Relaxed structures: I41/amd YSi2(001) on Pm-3n W(100)

8 cells of YSi2(001) on 5 of W(100), with [110] along [012]; the film is strained by +0.7% and +0.7% in the plane and −1.0% along its normal. The learned potential PET-MAD placed the film on the substrate, for up to three pairs of terminations. DFT then relaxed up to 6 Å on each side of the interface, with the rest of the substrate held and the rest of the film rigid, and the same atoms of each slab alone.

The strained slab of I41/amd YSi2(001) alone (64 Si and 32 Y atoms), relaxed in r2SCAN+rVV10:
96
Lattice="5.037 10.0741 0 -10.0741 5.037 0 0 0 25.92" pbc="T T F"
Si -2.369 1.749 6.586
Si 1.408 3.008 6.586
Si -7.407 4.267 6.586
Si -3.629 5.527 6.586
Si 0.149 6.786 6.586
Si 3.927 8.045 6.586
Si -4.888 9.304 6.586
Si -1.11 10.564 6.586
Y 0.149 0.49 7.707
Y -4.888 3.008 7.707
Y -1.11 4.268 7.707
Y 2.668 5.527 7.707
Y -6.147 6.786 7.707
Y -2.369 8.045 7.707
Y 1.409 9.305 7.707
Y -3.628 11.823 7.707
Si -2.369 1.75 8.848
Si 1.408 3.009 8.848
Si -7.407 4.268 8.848
Si -3.629 5.528 8.848
Si 0.149 6.787 8.848
Si 3.927 8.046 8.848
Si -4.888 9.305 8.848
Si -1.11 10.565 8.848
Si -0.48 2.378 10.057
Si -5.517 4.897 10.057
Si -1.739 6.156 10.057
Si 2.039 7.415 10.057
Si -6.776 8.674 10.057
Si -2.998 9.934 10.057
Si 0.779 11.193 10.057
Si -4.258 13.711 10.057
Y -2.999 3.638 11.253
Y 0.779 4.897 11.253
Y -8.036 6.156 11.253
Y -4.258 7.415 11.253
Y -0.481 8.675 11.253
Y 3.297 9.934 11.253
Y -5.518 11.193 11.253
Y -1.74 12.452 11.252
Si -0.483 2.378 12.341
Si -5.52 4.896 12.341
Si -1.742 6.155 12.341
Si 2.035 7.415 12.341
Si -6.78 8.674 12.341
Si -3.002 9.933 12.341
Si 0.776 11.192 12.341
Si -4.261 13.711 12.341
Si 0.155 0.493 13.571
Si -4.882 3.011 13.571
Si -1.105 4.271 13.571
Si 2.673 5.53 13.571
Si -6.142 6.789 13.571
Si -2.364 8.048 13.571
Si 1.414 9.308 13.571
Si -3.623 11.826 13.571
Y -2.365 1.75 14.685
Y 1.412 3.01 14.685
Y -7.403 4.269 14.685
Y -3.625 5.528 14.685
Y 0.153 6.788 14.685
Y 3.931 8.047 14.685
Y -4.884 9.306 14.685
Y -1.106 10.565 14.685
Si 0.153 0.49 15.873
Si -4.884 3.008 15.873
Si -1.106 4.268 15.873
Si 2.671 5.527 15.873
Si -6.143 6.786 15.873
Si -2.366 8.045 15.873
Si 1.412 9.305 15.873
Si -3.625 11.823 15.873
Si -2.997 3.641 17.104
Si 0.781 4.9 17.104
Si -8.034 6.159 17.104
Si -4.256 7.418 17.104
Si -0.478 8.678 17.104
Si 3.3 9.937 17.104
Si -5.515 11.196 17.104
Si -1.737 12.456 17.104
Y -0.477 2.377 18.302
Y -5.514 4.895 18.302
Y -1.736 6.154 18.302
Y 2.042 7.414 18.302
Y -6.773 8.673 18.302
Y -2.995 9.932 18.302
Y 0.783 11.191 18.302
Y -4.254 13.71 18.302
Si -2.998 3.633 19.387
Si 0.78 4.892 19.387
Si -8.035 6.151 19.387
Si -4.257 7.411 19.387
Si -0.479 8.67 19.387
Si 3.298 9.929 19.387
Si -5.516 11.188 19.387
Si -1.739 12.448 19.387

The interface (64 Si, 100 W and 32 Y atoms), relaxed in r2SCAN+rVV10:
196
Lattice="5.037 10.0741 0 -10.0741 5.037 0 0 0 38.4" pbc="T T F"
W -2.518 2.518 6.532
W -7.554 7.556 6.532
W -2.518 7.556 6.532
W 2.52 7.556 6.532
W -2.518 12.592 6.532
W -8.803 5.031 6.656
W -6.287 5.04 6.653
W -3.766 5.031 6.656
W -1.25 5.04 6.653
W 1.271 5.031 6.656
W -6.287 10.077 6.653
W -3.766 10.068 6.656
W -1.25 10.077 6.653
W 1.271 10.068 6.656
W 3.787 10.077 6.653
W 0 2.517 7.516
W -5.037 7.554 7.516
W 0 7.554 7.516
W -5.037 12.591 7.516
W 0 12.591 7.516
W -2.519 1.267 8.984
W -2.516 3.767 8.983
W -10.072 5.037 8.99
W -5.035 5.037 8.99
W 0.002 5.037 8.99
W -7.556 6.304 8.984
W -2.519 6.304 8.984
W 2.518 6.304 8.984
W -7.553 8.803 8.983
W -2.516 8.803 8.983
W 2.521 8.803 8.983
W -5.035 10.074 8.99
W 0.002 10.074 8.99
W -2.519 11.341 8.984
W -2.516 13.841 8.983
W -5.036 2.519 10.157
W 0.001 2.518 10.157
W -5.036 7.555 10.157
W 0.001 7.556 10.157
W -5.036 12.592 10.157
W -2.518 2.518 11.459
W -8.815 5.037 11.459
W -6.296 5.037 11.459
W -3.778 5.037 11.459
W -1.259 5.037 11.459
W 1.259 5.037 11.459
W -7.556 7.556 11.459
W -2.519 7.556 11.459
W 2.518 7.556 11.459
W -6.296 10.074 11.459
W -3.778 10.074 11.459
W -1.259 10.074 11.459
W 1.259 10.074 11.459
W 3.778 10.074 11.459
W -2.518 12.593 11.459
W 0 2.512 12.703
W -5.038 7.556 12.693
W -0.001 7.562 12.703
W -5.043 12.598 12.704
W 0.005 12.587 12.704
W -2.509 3.774 13.983
W -5.041 5.031 13.954
W -0.001 5.037 13.973
W -7.564 6.293 13.964
W -2.519 6.3 13.968
W 2.507 6.3 13.983
W -7.557 8.811 13.968
W -2.512 8.818 13.964
W 2.522 8.815 13.989
W -5.036 10.08 13.954
W 0.007 10.072 13.994
W 5.029 10.076 13.994
W -2.506 11.335 13.952
W 2.513 11.333 13.99
W -2.533 13.85 13.953
W 0.012 2.524 15.229
W -5.038 7.555 15.223
W -0.014 7.55 15.228
W -5.015 2.506 15.255
W -5.062 12.604 15.255
W -6.304 4.996 16.412
W -3.764 5.05 16.412
W -7.553 7.439 16.434
W -2.524 7.672 16.433
W -6.312 10.06 16.413
W -3.772 10.114 16.41
W -2.52 12.592 16.377
W -2.492 2.599 16.482
W -8.832 5.016 16.538
W -1.245 5.045 16.482
W 1.243 5.028 16.482
W 2.49 7.474 16.482
W -1.244 10.095 16.536
W 1.244 10.071 16.497
W 3.791 10.077 16.497
W 0.029 2.508 17.737
W -5.037 7.555 17.724
W -0.031 7.566 17.734
W -5.005 2.538 17.767
W -5.071 12.572 17.767
Si -2.532 6.338 18.421
Si -7.547 8.771 18.423
Si 2.697 8.816 18.524
Si 2.336 11.331 18.525
Si -2.256 11.337 18.612
Si -2.789 13.848 18.612
Si -4.934 5.065 18.683
Si -5.139 10.044 18.682
Y -2.138 3.963 19.725
Y 2.131 6.11 19.722
Y -0.456 0.327 20.122
Si 0.677 3.254 20.113
Si -0.683 6.818 20.108
Y 0.449 9.743 20.121
Y -6.895 6.672 20.252
Y -3.189 8.428 20.258
Y -5.685 3.116 20.68
Y -4.398 11.991 20.681
Si -5.81 9.418 21.25
Si -4.274 5.685 21.253
Si -3.088 1.867 21.373
Si 3.08 8.201 21.375
Si -8.173 4.449 21.505
Si -1.911 10.657 21.5
Si -0.004 5.038 21.611
Si -8.884 6.494 22.496
Si -5.044 7.552 22.549
Si -1.201 8.616 22.501
Si -3.661 3.833 22.615
Si 2.514 10.07 22.622
Si -6.422 11.269 22.615
Si -2.523 12.589 22.706
Y -1.224 2.529 23.769
Y -6.278 5.066 23.798
Y -2.5 6.304 23.803
Y 1.214 7.533 23.764
Y -7.582 8.796 23.806
Y -3.805 10.035 23.797
Y 0.009 11.312 23.823
Y -5.055 13.863 23.825
Si -3.781 3.77 24.94
Si -0.004 5.029 24.94
Si -8.818 6.288 24.94
Si -5.041 7.547 24.94
Si -1.263 8.807 24.94
Si 2.515 10.066 24.94
Si -6.3 11.325 24.94
Si -2.522 12.584 24.94
Si -0.635 0.63 26.169
Si -5.672 3.149 26.169
Si -1.894 4.408 26.169
Si 1.884 5.668 26.169
Si -6.931 6.927 26.169
Si -3.153 8.186 26.169
Si 0.624 9.445 26.169
Si -4.413 11.964 26.169
Y -3.154 1.887 27.284
Y 0.624 3.147 27.284
Y -8.191 4.406 27.284
Y -4.413 5.665 27.284
Y -0.635 6.925 27.284
Y 3.143 8.184 27.284
Y -5.672 9.443 27.284
Y -1.895 10.702 27.284
Si -0.637 0.627 28.471
Si -5.673 3.146 28.471
Si -1.896 4.405 28.471
Si 1.882 5.664 28.471
Si -6.933 6.924 28.471
Si -3.155 8.183 28.471
Si 0.623 9.442 28.471
Si -4.414 11.961 28.471
Si -1.263 2.517 29.702
Si -6.3 5.035 29.702
Si -2.522 6.295 29.702
Si 1.256 7.554 29.702
Si -7.559 8.813 29.702
Si -3.782 10.072 29.702
Si -0.004 11.332 29.702
Si -5.041 13.85 29.702
Y -3.786 3.774 30.901
Y -0.008 5.034 30.901
Y -8.823 6.293 30.901
Y -5.045 7.552 30.901
Y -1.268 8.811 30.901
Y 2.51 10.071 30.901
Y -6.305 11.33 30.901
Y -2.527 12.589 30.901
Si -1.268 2.511 31.985
Si -6.306 5.029 31.985
Si -2.528 6.289 31.985
Si 1.25 7.548 31.985
Si -7.565 8.807 31.985
Si -3.787 10.067 31.985
Si -0.009 11.326 31.985
Si -5.046 13.844 31.985
